Relaxed structures: GaSb/Hg0.375Cd0.5Mg0.125Se on GaSb(110)

Each layer is strained to the substrate's lattice, and an alloy is one quasirandom cell.

Bulk Hg0.375Cd0.5Mg0.125Se, strained in its (110) plane (8 Cd, 6 Hg, 2 Mg and 16 Se atoms), relaxed in r2SCAN+rVV10:
32
Lattice="8.6394 0 0 0 12.218 0 0 0 8.6379" pbc="T T T"
Se 2.156 4.522 1.022
Cd 4.306 0.004 1.062
Se 6.476 4.583 1.075
Hg 0.017 6.115 1.097
Hg 4.294 6.115 1.086
Se 2.18 10.643 1.113
Se 6.463 10.688 1.081
Hg 0.014 12.211 1.063
Se 4.314 1.495 3.244
Hg 2.156 3.061 3.247
Se 0.061 7.702 3.241
Se 4.27 7.683 3.249
Mg 2.178 9.183 3.227
Cd 6.48 9.151 3.244
Se 8.633 1.507 3.255
Hg 6.47 3.055 3.252
Se 2.158 10.651 5.342
Se 6.469 4.599 5.417
Hg 0.02 6.119 5.391
Cd 4.301 6.114 5.38
Se 6.475 10.698 5.402
Cd 0.011 12.201 5.42
Cd 4.301 12.207 5.419
Se 2.174 4.542 5.463
Se 0.057 1.569 7.542
Se 4.311 7.648 7.538
Cd 2.16 9.183 7.546
Se 4.279 1.555 7.556
Mg 2.178 3.033 7.55
Cd 6.485 3.034 7.56
Se 8.637 7.667 7.564
Cd 6.468 9.168 7.558

A superlattice of the two layers (16 Cd, 32 Ga, 12 Hg, 4 Mg, 32 Sb and 32 Se atoms), relaxed in r2SCAN:
128
Lattice="8.6394 0 0 0 12.218 0 0 0 34.5547" pbc="T T T"
Sb 2.158 4.673 1.006
Ga 0.008 0.137 1.109
Ga 4.312 0.139 1.114
Sb 6.48 4.743 1.101
Ga 0.029 6.209 1.109
Ga 4.29 6.206 1.1
Sb 2.161 10.847 1.096
Sb 6.479 10.866 1.094
Sb 0.005 1.748 3.213
Sb 4.313 1.75 3.218
Ga 2.159 3.292 3.238
Sb 0.002 7.843 3.202
Sb 4.317 7.84 3.195
Ga 6.479 3.267 3.271
Ga 2.161 9.372 3.271
Ga 6.478 9.373 3.257
Ga 4.32 0.2 5.366
Ga 8.638 0.199 5.362
Sb 2.16 4.789 5.412
Sb 6.479 4.786 5.429
Ga 4.32 6.313 5.361
Ga 8.638 6.314 5.365
Sb 2.16 10.893 5.427
Sb 6.479 10.889 5.42
Sb 0 1.73 7.527
Sb 4.32 1.728 7.535
Sb -0.001 7.843 7.531
Sb 4.32 7.841 7.528
Ga 2.16 3.258 7.57
Ga 6.479 3.257 7.586
Ga 2.16 9.367 7.586
Ga 6.479 9.368 7.582
Ga 0.001 0.203 9.682
Ga 4.319 0.204 9.694
Sb 2.159 4.785 9.735
Sb 6.48 4.787 9.745
Ga 0.001 6.313 9.682
Ga 4.319 6.312 9.679
Sb 2.159 10.894 9.748
Sb 6.48 10.896 9.742
Sb 0.001 1.737 11.836
Sb 4.319 1.737 11.85
Sb 0 7.84 11.842
Sb 4.32 7.845 11.835
Ga 2.161 3.263 11.909
Ga 6.479 3.261 11.913
Ga 2.159 9.371 11.921
Ga 6.48 9.37 11.912
Ga 0 0.216 13.985
Ga 4.32 0.246 14.02
Ga 4.321 6.308 13.972
Ga 8.639 6.301 13.981
Sb 2.164 4.784 14.087
Sb 6.475 4.781 14.09
Sb 2.167 10.92 14.082
Sb 6.472 10.92 14.07
Sb 0.001 1.754 16.116
Sb 4.322 7.843 16.104
Sb 8.636 7.851 16.101
Sb 4.318 1.664 16.23
Ga 2.195 3.211 16.241
Ga 6.444 3.21 16.246
Ga 2.162 9.336 16.218
Ga 6.476 9.344 16.208
Hg 0.021 0.002 18.159
Hg 0.005 6.127 18.175
Hg 4.31 6.134 18.194
Cd 4.304 12.067 18.33
Se 2.158 4.446 18.357
Se 6.478 4.461 18.351
Se 2.146 10.469 18.396
Se 6.495 10.515 18.355
Hg 2.147 2.821 20.511
Hg 6.493 2.816 20.484
Se 0.054 7.463 20.546
Mg 2.156 8.927 20.519
Cd 6.478 8.902 20.52
Se 0.001 1.264 20.554
Se 4.32 1.277 20.561
Se 4.259 7.465 20.568
Se 2.161 10.436 22.606
Se 2.179 4.311 22.741
Se 6.473 4.369 22.664
Hg 0.027 5.892 22.694
Cd 4.305 5.886 22.684
Se 6.476 10.49 22.661
Cd 0.016 11.986 22.731
Cd 4.301 11.996 22.74
Mg 2.159 2.821 24.832
Cd 6.477 2.819 24.811
Se 4.321 7.434 24.835
Cd 2.168 8.969 24.81
Cd 6.477 8.96 24.813
Se 0.052 1.349 24.857
Se 4.263 1.344 24.876
Se 0.004 7.454 24.861
Se 2.158 4.323 26.923
Se 6.478 4.374 26.969
Hg 0.015 5.916 27.037
Hg 4.3 5.919 27.029
Se 2.184 10.411 27.036
Se 6.465 10.474 26.985
Hg 0.025 11.994 27.022
Cd 4.303 12.004 27.019
Hg 2.164 2.848 29.118
Hg 6.476 2.834 29.119
Mg 2.162 8.943 29.136
Cd 6.474 8.931 29.13
Se 0.003 1.289 29.219
Se 4.318 1.274 29.207
Se 0.053 7.475 29.204
Se 4.262 7.464 29.212
Se 2.16 10.423 31.234
Se 2.178 4.332 31.345
Se 6.468 4.379 31.298
Se 6.478 10.459 31.301
Hg 0.011 5.898 31.367
Cd 4.311 5.901 31.353
Cd 0.009 11.961 31.372
Cd 4.31 11.966 31.373
Mg 2.156 2.847 33.42
Se 0.026 1.381 33.507
Se 4.29 1.382 33.511
Cd 6.48 2.963 33.542
Se 0.003 7.495 33.548
Se 4.318 7.475 33.525
Cd 2.167 9.076 33.526
Cd 6.473 9.062 33.557
